Relaxed structures: InAs/In0.6875Al0.3125As on In0.625Al0.375As(001)

Each layer is strained to the substrate's lattice, and an alloy is one quasirandom cell.

A superlattice of the two layers (Al6As48In42), relaxed in r2SCAN:
96
Lattice="8.3835 0 0 0 8.3835 0 0 0 36.7184" pbc="T T T"
In 0.006 0.004 0.845
In 0.006 4.185 0.788
In 4.187 4.185 0.84
In 4.187 0.004 0.856
As 2.093 0.003 2.41
As 6.291 0.001 2.399
As 2.082 4.187 2.384
As 6.302 4.189 2.373
In 6.292 2.101 3.949
In 6.292 6.281 3.946
In 2.092 2.101 3.959
In 2.092 6.281 3.952
As 4.195 2.098 5.51
As 8.381 2.096 5.517
As 4.194 6.285 5.506
As 8.382 6.286 5.513
In -0.001 4.192 7.072
In 4.193 4.192 7.069
In -0.001 8.382 7.073
In 4.193 8.382 7.07
As 2.095 0 8.633
As 6.288 -0.001 8.635
As 2.096 4.192 8.626
As 6.288 4.192 8.628
In 2.093 2.101 10.19
In 6.291 2.1 10.191
In 2.093 6.283 10.19
In 6.291 6.283 10.19
As 4.192 2.104 11.742
As 4.192 6.28 11.741
As 0 2.112 11.758
As 0 6.272 11.757
In 0 -0.001 13.291
In -0.001 4.193 13.349
In 4.193 4.192 13.311
In 4.193 8.383 13.284
As 2.1 8.381 14.837
As 6.284 8.382 14.84
As 2.116 4.194 14.896
As 6.268 4.193 14.899
In 2.119 2.069 16.42
In 6.264 2.069 16.427
In 2.119 6.315 16.428
In 6.264 6.315 16.431
As 0.004 2.079 17.941
As 4.188 1.984 18.026
As 0.002 6.304 17.951
As 4.19 6.4 18.035
In 0.004 0.004 19.528
Al 4.187 0.005 19.487
In 0.005 4.187 19.466
In 4.187 4.188 19.455
As 2.218 0.005 20.969
As 6.166 0.015 20.951
As 2.1 4.188 21.011
As 6.284 4.177 20.991
In 2.141 6.29 22.548
In 6.247 6.289 22.502
In 2.138 2.095 22.562
In 6.245 2.096 22.556
As 8.364 6.299 24.016
As 8.381 2.089 24.063
As 4.218 6.184 24.14
As 4.194 2.2 24.187
Al 4.212 4.213 25.605
In 8.357 4.214 25.599
In 4.215 8.365 25.592
In 8.354 8.366 25.593
As 2.203 4.296 27.024
As 6.173 4.194 27.118
As 2.094 8.283 27.093
As 6.283 0.002 27.189
In 2.135 2.108 28.487
Al 6.25 2.103 28.491
Al 2.131 6.281 28.483
Al 6.254 6.283 28.487
As 8.283 2.12 29.849
As 0.001 6.262 29.754
As 4.193 6.38 29.882
As 4.296 2.004 29.978
In 8.365 8.357 31.341
In 4.212 4.216 31.394
In 8.362 4.218 31.389
Al 4.212 8.36 31.377
As 2.189 8.378 32.786
As 6.195 8.355 32.832
As 2.093 4.192 32.91
As 6.289 4.21 32.959
In 2.115 2.06 34.413
In 6.271 2.058 34.427
In 2.115 6.319 34.419
In 6.271 6.319 34.475
As 0.005 2.067 35.962
As 4.188 2.086 36.001
As 0.016 6.314 35.981
As 4.177 6.295 36.021
